Relaxed structures: Fd-3m HfW2(111) on Im-3m Ta(110)

3 cells of HfW2(111) on 10 of Ta(110), with [10-1] along [1-13]; the film is strained by +2.7% and +0.7% in the plane and −0.9% along its normal. The learned potential PET-MAD placed the film on the substrate, for up to three pairs of terminations. DFT then relaxed up to 6 Å on each side of the interface, with the rest of the substrate held and the rest of the film rigid, and the same atoms of each slab alone.

The interface (18 Hf, 50 Ta and 36 W atoms), relaxed in r2SCAN+rVV10:
104
Lattice="0.9509 5.3791 0 -14.2635 0 0 0 0 35.84" pbc="T T F"
Ta -12.361 2.687 6.64
Ta -9.508 2.687 6.64
Ta -6.656 2.687 6.64
Ta -3.803 2.687 6.64
Ta -0.95 2.687 6.64
Ta -10.459 5.377 6.64
Ta -7.607 5.377 6.64
Ta -4.754 5.377 6.64
Ta -1.901 5.377 6.64
Ta 0.952 5.377 6.64
Ta -13.312 1.344 8.845
Ta -10.46 1.344 8.845
Ta -7.607 1.344 8.845
Ta -4.754 1.344 8.845
Ta -1.902 1.344 8.845
Ta -11.411 4.034 8.845
Ta -8.558 4.034 8.845
Ta -5.705 4.034 8.845
Ta -2.852 4.034 8.845
Ta 0 4.034 8.845
Ta -11.411 0 11.21
Ta -8.558 0 11.21
Ta -5.705 0 11.21
Ta -2.853 0 11.21
Ta 0 0 11.21
Ta -12.362 2.69 11.21
Ta -9.509 2.69 11.21
Ta -6.656 2.69 11.21
Ta -3.804 2.69 11.21
Ta -0.951 2.69 11.21
Ta -7.624 1.244 13.471
Ta -4.747 1.339 13.495
Ta -1.878 1.443 13.483
Ta -8.617 3.944 13.541
Ta -11.405 4.041 13.498
Ta -5.711 4.004 13.513
Ta -2.838 4.057 13.52
Ta -10.455 1.34 13.594
Ta -13.312 1.353 13.584
Ta 0.068 4.127 13.554
Ta -2.859 0.289 15.714
Ta -6.646 2.383 15.709
Ta -12.35 2.752 15.785
Ta -0.972 2.979 15.776
Ta -7.56 5.082 15.761
Ta -10.446 5.314 15.812
Ta -3.825 2.789 15.922
Ta -4.725 5.258 15.913
Ta -0.035 0.234 16.516
Ta -9.472 2.443 16.531
W -7.349 0.721 18.116
W -4.792 1.355 18.109
W -2.122 1.994 18.093
W -6.792 3.337 18.113
W -1.746 4.691 18.138
W -11.882 1.33 18.168
W 0.342 3.023 18.16
W -11.395 4.045 18.151
W -8.904 5.048 18.168
Hf -4.27 4.033 19.648
Hf -0.15 0.374 19.739
Hf -9.351 2.312 19.749
W -3.231 0.993 20.25
W -12.399 2.83 20.311
W -7.318 4.702 20.279
Hf -6.268 1.674 20.799
Hf -1.22 3.386 20.798
Hf -10.394 5.247 20.828
W -1.689 0.727 22.42
W -8.802 0.763 22.435
W -13.413 1.632 22.442
W -10.866 2.546 22.443
W -3.74 2.53 22.41
W -8.323 3.453 22.434
W -12.94 4.322 22.441
W -5.787 4.338 22.413
W -3.269 5.216 22.411
Hf -6.272 1.637 24.04
Hf -1.2 3.43 24.04
Hf -10.393 5.223 24.04
W -0.141 0.439 24.585
W -9.333 2.232 24.585
W -4.262 4.025 24.585
Hf -3.204 1.038 25.117
Hf -12.396 2.832 25.117
Hf -7.325 4.625 25.117
W -12.868 0.138 26.742
W -5.736 0.135 26.744
W -10.334 1.031 26.743
W -7.796 1.931 26.742
W -0.665 1.928 26.744
W -5.262 2.824 26.743
W -9.857 3.721 26.744
W -2.725 3.724 26.742
W -0.191 4.617 26.743
Hf -3.197 1.038 28.309
Hf -12.39 2.831 28.309
Hf -7.318 4.624 28.309
W -6.259 1.621 28.811
W -1.187 3.414 28.811
W -10.379 5.207 28.811
Hf -0.137 0.43 29.222
Hf -9.329 2.223 29.222
Hf -4.257 4.016 29.222

The strained slab of Fd-3m HfW2(111) alone (18 Hf and 36 W atoms), relaxed in r2SCAN+rVV10:
54
Lattice="0.9509 5.3791 0 -14.2635 0 0 0 0 25.6" pbc="T T F"
W -7.244 0.484 7.292
W -11.865 1.287 7.312
W -4.78 1.352 7.285
W -2.173 2.277 7.292
W -6.794 3.079 7.312
W 0.291 3.145 7.285
W -11.365 4.071 7.292
W -8.901 4.938 7.285
W -1.722 4.872 7.312
Hf -0.149 0.443 8.749
Hf -9.341 2.236 8.749
Hf -4.269 4.029 8.749
W -3.214 1.038 9.345
W -12.406 2.831 9.346
W -7.334 4.624 9.345
Hf -6.273 1.632 9.895
Hf -1.201 3.424 9.896
Hf -10.393 5.218 9.896
W -8.811 0.737 11.507
W -1.676 0.731 11.511
W -13.408 1.625 11.509
W -10.868 2.524 11.511
W -3.74 2.53 11.507
W -8.336 3.418 11.509
W -12.932 4.323 11.507
W -5.796 4.317 11.511
W -3.265 5.211 11.509
Hf -6.274 1.624 13.13
Hf -1.202 3.417 13.13
Hf -10.394 5.21 13.13
W -0.143 0.426 13.675
W -9.335 2.219 13.675
W -4.264 4.012 13.675
Hf -3.206 1.025 14.207
Hf -12.398 2.818 14.207
Hf -7.327 4.611 14.207
W -12.87 0.125 15.832
W -5.738 0.122 15.834
W -10.335 1.018 15.833
W -7.798 1.918 15.832
W -0.667 1.915 15.834
W -5.264 2.811 15.833
W -9.859 3.708 15.834
W -2.727 3.711 15.832
W -0.192 4.604 15.833
Hf -3.199 1.025 17.399
Hf -12.392 2.818 17.399
Hf -7.32 4.611 17.399
W -6.261 1.607 17.901
W -1.189 3.401 17.901
W -10.381 5.194 17.901
Hf -0.139 0.416 18.312
Hf -9.331 2.209 18.312
Hf -4.259 4.003 18.312

The interface (18 Hf, 50 Ta and 36 W atoms), relaxed in r2SCAN+rVV10:
104
Lattice="0.9509 5.3791 0 -14.2635 0 0 0 0 35.84" pbc="T T F"
Ta -12.361 2.687 6.759
Ta -9.508 2.687 6.759
Ta -6.656 2.687 6.759
Ta -3.803 2.687 6.759
Ta -0.95 2.687 6.759
Ta -10.459 5.377 6.759
Ta -7.607 5.377 6.759
Ta -4.754 5.377 6.759
Ta -1.901 5.377 6.759
Ta 0.952 5.377 6.759
Ta -13.312 1.344 8.964
Ta -10.46 1.344 8.964
Ta -7.607 1.344 8.964
Ta -4.754 1.344 8.964
Ta -1.902 1.344 8.964
Ta -11.411 4.034 8.964
Ta -8.558 4.034 8.964
Ta -5.705 4.034 8.964
Ta -2.852 4.034 8.964
Ta 0 4.034 8.964
Ta -11.411 0 11.329
Ta -8.558 0 11.329
Ta -5.705 0 11.329
Ta -2.853 0 11.329
Ta 0 0 11.329
Ta -12.362 2.69 11.329
Ta -9.509 2.69 11.329
Ta -6.656 2.69 11.329
Ta -3.804 2.69 11.329
Ta -0.951 2.69 11.329
Ta -13.313 1.309 13.632
Ta -10.466 1.296 13.639
Ta -4.764 1.39 13.636
Ta -1.894 1.36 13.65
Ta -8.561 4.036 13.643
Ta 0.002 4.003 13.64
Ta -5.689 4.085 13.635
Ta -2.848 4.052 13.642
Ta -7.616 1.378 13.652
Ta -11.408 4.003 13.651
Ta -2.812 0.072 15.912
Ta -12.412 2.616 15.942
Ta -9.605 2.612 15.934
Ta -6.545 2.842 15.916
Ta 0.86 5.262 15.926
Ta -5.688 0.147 15.998
Ta -3.793 2.697 15.959
Ta -10.433 5.27 16.014
Ta -0.962 2.659 16.058
Ta -7.589 5.364 16.054
Hf -13.094 0.821 18.18
W -1.881 1.296 18.249
Hf -7.984 2.337 18.172
W -11.078 3.239 18.231
Hf -2.93 4.197 18.165
W -5.985 4.712 18.259
Hf -4.936 1.786 18.913
Hf 0.137 3.725 18.919
Hf -10.01 0.066 18.952
W -2.863 0.084 20.544
W -9.546 2.765 20.539
W -6.989 3.633 20.544
W -11.592 4.582 20.544
W -7.462 0.917 20.565
W -0.353 1.002 20.561
W -12.055 1.921 20.565
W -2.397 2.747 20.56
W -4.471 4.522 20.559
Hf -10.006 0.066 22.155
Hf -4.936 1.846 22.157
Hf 0.138 3.666 22.158
W -13.067 0.673 22.711
W -8.002 2.45 22.707
W -2.923 4.248 22.71
Hf -1.872 1.26 23.233
Hf -11.064 3.053 23.233
Hf -5.992 4.846 23.233
W -11.536 0.357 24.861
W -4.403 0.354 24.862
W -8.999 1.253 24.861
W -13.595 2.147 24.862
W -6.465 2.15 24.861
W -3.928 3.046 24.861
W -8.524 3.94 24.862
W -1.393 3.943 24.861
W -13.12 4.839 24.861
Hf -1.865 1.245 26.505
Hf -11.057 3.039 26.505
Hf -5.986 4.832 26.505
W -9.998 0.048 27.008
W -4.926 1.841 27.008
W 0.145 3.634 27.008
Hf -13.063 0.645 27.633
Hf -7.991 2.438 27.633
Hf -2.92 4.231 27.633
W -5.945 0.611 29.081
W -3.361 1.527 29.082
W -10.539 1.569 29.069
W -0.873 2.404 29.081
W -12.553 3.32 29.082
W -5.468 3.362 29.069
W -10.065 4.197 29.081
W -7.481 5.113 29.082
W -0.396 5.155 29.069

The strained slab of Fd-3m HfW2(111) alone (18 Hf and 36 W atoms), relaxed in r2SCAN+rVV10:
54
Lattice="0.9509 5.3791 0 -14.2635 0 0 0 0 25.6" pbc="T T F"
Hf -13.062 0.675 7.27
Hf -7.99 2.466 7.27
Hf -2.918 4.26 7.27
W -1.872 1.284 7.722
W -11.064 3.078 7.722
W -5.993 4.869 7.722
Hf -9.998 0.065 8.262
Hf -4.927 1.859 8.262
Hf 0.144 3.651 8.262
W -2.867 0.064 9.787
W -7.464 0.965 9.78
W -0.329 0.961 9.787
W -12.059 1.857 9.787
W -9.521 2.754 9.787
W -2.392 2.757 9.78
W -6.988 3.65 9.787
W -11.584 4.55 9.779
W -4.449 4.547 9.787
Hf -9.997 0.06 11.41
Hf -4.926 1.853 11.41
Hf 0.146 3.646 11.41
W -13.06 0.656 11.931
W -7.988 2.449 11.931
W -2.917 4.242 11.931
Hf -1.862 1.253 12.465
Hf -11.054 3.046 12.465
Hf -5.983 4.84 12.465
W -4.394 0.347 14.094
W -11.527 0.351 14.093
W -8.989 1.246 14.093
W -13.586 2.14 14.094
W -6.455 2.144 14.093
W -3.918 3.039 14.093
W -8.514 3.933 14.094
W -1.384 3.937 14.093
W -13.11 4.832 14.093
Hf -1.856 1.239 15.737
Hf -11.048 3.032 15.737
Hf -5.976 4.825 15.737
W -9.988 0.041 16.24
W -4.917 1.834 16.24
W 0.155 3.627 16.24
Hf -13.054 0.639 16.864
Hf -7.982 2.432 16.864
Hf -2.911 4.225 16.864
W -5.935 0.604 18.313
W -3.351 1.52 18.314
W -10.53 1.563 18.301
W -0.864 2.397 18.313
W -12.543 3.313 18.314
W -5.458 3.356 18.301
W -10.056 4.19 18.313
W -7.472 5.106 18.314
W -0.387 5.149 18.301
